Relaxed crystal structures

ThAgPO (R-3m), relaxed in r2SCAN:
{"group": "R-3m", "cell": {"a": 4.113, "c": 30.482}, "sites": [["Th", "6c", 0, 0, 0.3848], ["Ag", "6c", 0, 0, 0.1948], ["P", "6c", 0, 0, 0.1059], ["O", "6c", 0, 0, 0.3082]]}

ThAgPO (C2/m), relaxed in r2SCAN:
{"group": "C2/m", "cell": {"a": 20.157, "b": 3.981, "c": 11.712, "beta": 112.07}, "sites": [["Th", "4i", 0.5962, 0, 0.2704], ["Th", "4i", 0.7608, 0, 0.1507], ["Th", "4i", 0.9117, 0, 0.0253], ["Ag", "4i", 0.9515, 0, 0.3479], ["Ag", "4i", 0.7799, 0, 0.4529], ["Ag", "4i", 0.6269, 0, 0.5855], ["P", "4i", 0.083, 0, 0.4381], ["P", "4i", 0.2192, 0, 0.3078], ["P", "4i", 0.3914, 0, 0.2016], ["O", "4i", 0.0368, 0, 0.1312], ["O", "4i", 0.2133, 0, 0.0315], ["O", "4i", 0.3744, 0, 0.9133]]}

La2AgPO2 (P63/mmc), relaxed in r2SCAN:
{"group": "P6_3/mmc", "cell": {"a": 4.195, "c": 15.071}, "sites": [["La", "4f", "1/3", "2/3", 0.0992], ["Ag", "2d", "1/3", "2/3", 0.75], ["P", "2b", 0, 0, 0.25], ["O", "4f", "1/3", "2/3", 0.943]]}

Y2AgPO2 (P63/mmc), relaxed in r2SCAN:
{"group": "P6_3/mmc", "cell": {"a": 4.038, "c": 14.241}, "sites": [["Y", "4f", "1/3", "2/3", 0.0972], ["Ag", "2d", "1/3", "2/3", 0.75], ["P", "2b", 0, 0, 0.25], ["O", "4f", "1/3", "2/3", 0.9428]]}

Ac2AgPO2 (P63/mmc), relaxed in r2SCAN:
{"group": "P6_3/mmc", "cell": {"a": 4.291, "c": 15.68}, "sites": [["Ac", "4f", "1/3", "2/3", 0.1005], ["Ag", "2d", "1/3", "2/3", 0.75], ["P", "2b", 0, 0, 0.25], ["O", "4f", "1/3", "2/3", 0.9427]]}

Ac2AgPO2 (R3m), relaxed in r2SCAN:
{"group": "R3m", "cell": {"a": 4.255, "c": 24.108}, "sites": [["Ac", "3a", 0, 0, 0.7328], ["Ac", "3a", 0, 0, 0.9341], ["Ag", "3a", 0, 0, 0.1686], ["P", "3a", 0, 0, 0.4924], ["O", "3a", 0, 0, 0.0364], ["O", "3a", 0, 0, 0.6298]]}

La2AgPO2 (P3m1), relaxed in r2SCAN:
{"group": "P3m1", "cell": {"a": 4.179, "c": 7.886}, "sites": [["La", "1b", "1/3", "2/3", 0.193], ["La", "1c", "2/3", "1/3", 0.8122], ["O", "1b", "1/3", "2/3", 0.8928], ["O", "1c", "2/3", "1/3", 0.1178], ["Ag", "1b", "1/3", "2/3", 0.5623], ["P", "1a", 0, 0, 0.505]]}

La2AgPO2 (C2/m), relaxed in r2SCAN:
{"group": "C2/m", "cell": {"a": 15.957, "b": 4.226, "c": 8.18, "beta": 101.1}, "sites": [["La", "4i", 0.6684, 0, 0.0733], ["La", "4i", 0.6816, 0, 0.6169], ["Ag", "2a", 0, 0, 0], ["Ag", "2c", 0, 0, 0.5], ["P", "4i", 0.0777, 0, 0.7808], ["O", "4i", 0.2365, 0, 0.1161], ["O", "4i", 0.2673, 0, 0.6344]]}
